Relaxed crystal structures

Rb2TeBr6 (Fm-3m), relaxed in r2SCAN:
{"group": "Fm-3m", "cell": {"a": 10.874}, "sites": [["Rb", "8c", 0.25, 0.25, 0.25], ["Te", "4a", 0, 0, 0], ["Br", "24e", 0.2497, 0, 0]]}

Rb2SeF6 (Fm-3m), relaxed in r2SCAN:
{"group": "Fm-3m", "cell": {"a": 8.644}, "sites": [["Rb", "8c", 0.25, 0.25, 0.25], ["Se", "4a", 0, 0, 0], ["F", "24e", 0.2249, 0, 0]]}

Cs2SeF6 (Fm-3m), no spin, relaxed in r2SCAN:
{"group": "Fm-3m", "cell": {"a": 9.106}, "sites": [["Cs", "8c", 0.25, 0.25, 0.25], ["Se", "4a", 0, 0, 0], ["F", "24e", 0.2139, 0, 0]]}

Cs2TeF6 (R3m), relaxed in r2SCAN:
{"group": "R3m", "cell": {"a": 6.775, "c": 15.722}, "sites": [["Cs", "3a", 0, 0, 0.252], ["Cs", "3a", 0, 0, 0.7442], ["Te", "3a", 0, 0, -0.0139], ["F", "9b", 0.1279, -0.1279, 0.0682], ["F", "9b", -0.1705, 0.1705, -0.0619]]}

Cs2TeF6 (P3m1), relaxed in r2SCAN:
{"group": "P3m1", "cell": {"a": 6.662, "c": 4.744}, "sites": [["Cs", "1b", "1/3", "2/3", 0.7], ["Cs", "1c", "2/3", "1/3", 0.2958], ["Te", "1a", 0, 0, -0.0644], ["F", "3d", 0.1316, -0.1316, 0.2058], ["F", "3d", -0.1764, 0.1764, -0.2046]]}

Li2TeF6 (P31m), relaxed in r2SCAN:
{"group": "P31m", "cell": {"a": 5.289, "c": 4.225}, "sites": [["Li", "2b", "1/3", "2/3", 0.505], ["Te", "1a", 0, 0, -0.0776], ["F", "3c", 0.2813, 0, 0.2283], ["F", "3c", 0.6123, 0, 0.7348]]}

Cs2SF6 (R3m), no spin, relaxed in r2SCAN:
{"group": "R3m", "cell": {"a": 6.476, "c": 15.169}, "sites": [["Cs", "3a", 0, 0, 0.252], ["Cs", "3a", 0, 0, 0.7464], ["S", "3a", 0, 0, -0.0075], ["F", "9b", 0.1225, -0.1225, 0.0616], ["F", "9b", -0.1546, 0.1546, -0.0726]]}

Rb2SF6 (R3m), relaxed in r2SCAN:
{"group": "R3m", "cell": {"a": 6.098, "c": 14.493}, "sites": [["Rb", "3a", 0, 0, 0.252], ["Rb", "3a", 0, 0, 0.7477], ["S", "3a", 0, 0, -0.004], ["F", "9b", 0.1336, -0.1336, 0.0694], ["F", "9b", -0.1571, 0.1571, -0.0751]]}

Cs2SCl6 (Fm-3m), no spin, relaxed in r2SCAN:
{"group": "Fm-3m", "cell": {"a": 10.313}, "sites": [["Cs", "8c", 0.25, 0.25, 0.25], ["S", "4a", 0, 0, 0], ["Cl", "24e", 0.2269, 0, 0]]}

Rb2TeI6 (Fm-3m), relaxed in r2SCAN:
{"group": "Fm-3m", "cell": {"a": 11.775}, "sites": [["Rb", "8c", 0.25, 0.25, 0.25], ["Te", "4a", 0, 0, 0], ["I", "24e", 0.2504, 0, 0]]}
